Relaxed structures: Fm-3m CrN(100) on F-43m InP(100)

2 cells of CrN(100) on 2 of InP(100), with [011] along [001]; the film is strained by +2.1% and −1.4% in the plane and −0.4% along its normal. The learned potential PET-MAD placed the film on the substrate, for up to three pairs of terminations. DFT then relaxed up to 6 Å on each side of the interface, with the rest of the substrate held and the rest of the film rigid, and the same atoms of each slab alone.

The strained slab of Fm-3m CrN(100) alone (44 Cr and 44 N atoms), relaxed in r2SCAN+rVV10:
88
Lattice="4.162 4.162 0 -4.162 4.162 0 0 0 34.56" pbc="T T F"
N -2.066 2.079 6.974
Cr 0.036 2.058 7.027
Cr -2.044 4.139 7.027
Cr 2.117 4.139 7.027
N -4.146 4.16 6.974
N 0.016 4.16 6.974
N -2.065 6.241 6.974
Cr 0.036 6.221 7.027
Cr -0.046 0.06 9.02
Cr -2.127 2.141 9.02
Cr 2.035 2.141 9.02
N -0.07 2.165 8.998
N -2.151 4.246 8.998
Cr -0.046 4.222 9.02
N 2.011 4.246 8.998
N -0.07 6.327 8.998
N -0.13 0.144 11.097
N -2.211 2.225 11.097
Cr -0.128 2.223 11.095
N 1.951 2.225 11.097
Cr -2.209 4.304 11.095
N -0.13 4.306 11.097
Cr 1.953 4.304 11.095
Cr -0.128 6.385 11.095
Cr -0.202 0.216 13.151
Cr -2.283 2.297 13.151
N -0.202 2.297 13.151
Cr 1.879 2.297 13.151
N -2.283 4.378 13.151
Cr -0.202 4.378 13.151
N 1.879 4.378 13.151
N -0.202 6.459 13.151
N -0.277 0.292 15.215
N -2.358 2.373 15.215
Cr -0.277 2.373 15.215
N 1.804 2.373 15.215
Cr -2.358 4.454 15.215
N -0.277 4.454 15.215
Cr 1.804 4.454 15.215
Cr -0.277 6.535 15.215
Cr -0.352 0.367 17.28
Cr -2.433 2.448 17.28
N -0.352 2.448 17.28
Cr 1.729 2.448 17.28
N -2.433 4.529 17.28
Cr -0.352 4.529 17.28
N 1.729 4.529 17.28
N -0.352 6.61 17.28
N -0.428 0.442 19.345
N -2.509 2.523 19.345
Cr -0.428 2.523 19.345
N 1.653 2.523 19.345
Cr -2.509 4.604 19.345
N -0.428 4.604 19.345
Cr 1.653 4.604 19.345
Cr -0.428 6.685 19.345
Cr -0.503 0.518 21.409
Cr -2.584 2.599 21.409
N -0.503 2.599 21.409
Cr 1.578 2.599 21.409
N -2.584 4.68 21.409
Cr -0.503 4.68 21.409
N 1.578 4.68 21.409
N -0.503 6.761 21.409
N -0.579 0.593 23.474
N -2.659 2.674 23.474
Cr -0.579 2.674 23.474
N 1.502 2.674 23.474
Cr -2.659 4.755 23.474
N -0.578 4.755 23.474
Cr 1.502 4.755 23.474
Cr -0.578 6.836 23.474
Cr -0.654 0.668 25.539
Cr -2.735 2.749 25.539
N -0.654 2.749 25.539
Cr 1.427 2.749 25.539
N -2.735 4.83 25.539
Cr -0.654 4.83 25.539
N 1.427 4.83 25.539
N -0.654 6.911 25.539
N -0.729 0.744 27.603
N -2.81 2.825 27.603
Cr -0.729 2.825 27.603
N 1.352 2.825 27.603
Cr -2.81 4.906 27.603
N -0.729 4.906 27.603
Cr 1.352 4.906 27.603
Cr -0.729 6.987 27.603

The interface (44 Cr, 16 In, 44 N and 16 P atoms), relaxed in r2SCAN+rVV10:
120
Lattice="4.162 4.162 0 -4.162 4.162 0 0 0 60.48" pbc="T T F"
P 0.004 6.188 7.191
In -1.606 6.25 9.013
In 1.603 6.253 9.023
P -2.086 4.17 10.425
P 2.081 4.167 10.421
In -0.003 0.025 11.92
In -0.002 4.137 11.916
P 0 2.081 13.384
P 0 6.243 13.384
In -2.081 2.081 14.856
In 2.081 2.081 14.856
P -2.081 4.162 16.327
P 2.081 4.162 16.327
In 0 0 17.799
In 0 4.162 17.799
P 0 2.081 19.27
P 0 6.243 19.27
In -2.081 2.081 20.742
In 2.081 2.081 20.742
P -2.081 4.162 22.213
P 2.081 4.162 22.213
In 0 0 23.685
In 0 4.162 23.685
P 0 2.081 25.156
P 0 6.243 25.156
In -2.053 2.081 26.64
In 2.052 2.078 26.646
P -2.064 4.158 28.12
P 2.103 4.163 28.117
In 0.033 4.54 29.598
In 0.026 7.945 29.608
P -0.423 2.085 30.778
N 0.079 2.081 32.442
Cr -2.072 2.093 32.516
Cr 0.033 4.226 32.514
Cr 0.062 8.255 32.523
N 2.123 4.147 32.557
N -2.042 4.171 32.562
Cr -1.976 6.228 32.582
N 0.052 6.238 32.599
N -0.031 0.077 34.575
Cr -0.04 2.148 34.611
N -2.111 2.155 34.605
N 2.037 2.157 34.558
Cr -2.111 4.228 34.581
N -0.035 4.234 34.577
Cr 2.042 4.243 34.566
Cr -0.028 6.319 34.595
N -0.109 2.231 36.635
Cr -0.111 0.143 36.658
Cr -2.197 2.232 36.656
Cr 1.976 2.229 36.666
N -2.19 4.312 36.678
Cr -0.112 4.315 36.657
N 1.972 4.306 36.679
N -0.113 6.392 36.688
N -0.18 0.218 38.727
N -2.261 2.299 38.727
Cr -0.18 2.299 38.727
N 1.901 2.299 38.727
Cr -2.261 4.38 38.727
N -0.18 4.38 38.727
Cr 1.901 4.38 38.727
Cr -0.18 6.461 38.727
Cr -0.255 0.293 40.792
Cr -2.336 2.374 40.792
N -0.255 2.375 40.792
Cr 1.826 2.375 40.792
N -2.336 4.455 40.792
Cr -0.255 4.456 40.792
N 1.826 4.455 40.792
N -0.255 6.537 40.792
N -0.331 0.369 42.856
N -2.412 2.45 42.856
Cr -0.331 2.45 42.856
N 1.75 2.45 42.856
Cr -2.412 4.531 42.856
N -0.331 4.531 42.856
Cr 1.75 4.531 42.856
Cr -0.331 6.612 42.856
Cr -0.406 0.444 44.921
Cr -2.487 2.525 44.921
N -0.406 2.525 44.921
Cr 1.675 2.525 44.921
N -2.487 4.606 44.921
Cr -0.406 4.606 44.921
N 1.675 4.606 44.921
N -0.406 6.687 44.921
N -0.481 0.52 46.986
N -2.562 2.601 46.986
Cr -0.481 2.601 46.986
N 1.6 2.601 46.986
Cr -2.562 4.682 46.986
N -0.481 4.682 46.986
Cr 1.6 4.682 46.986
Cr -0.481 6.763 46.986
Cr -0.557 0.595 49.05
Cr -2.638 2.676 49.05
N -0.557 2.676 49.05
Cr 1.524 2.676 49.05
N -2.638 4.757 49.05
Cr -0.557 4.757 49.05
N 1.524 4.757 49.05
N -0.557 6.838 49.05
N -0.632 0.67 51.115
N -2.713 2.751 51.115
Cr -0.632 2.751 51.115
N 1.449 2.751 51.115
Cr -2.713 4.832 51.115
N -0.632 4.832 51.115
Cr 1.449 4.832 51.115
Cr -0.632 6.913 51.115
Cr -0.708 0.746 53.18
Cr -2.788 2.827 53.18
N -0.707 2.827 53.18
Cr 1.374 2.827 53.18
N -2.788 4.908 53.18
Cr -0.707 4.908 53.18
N 1.374 4.908 53.18
N -0.707 6.989 53.18
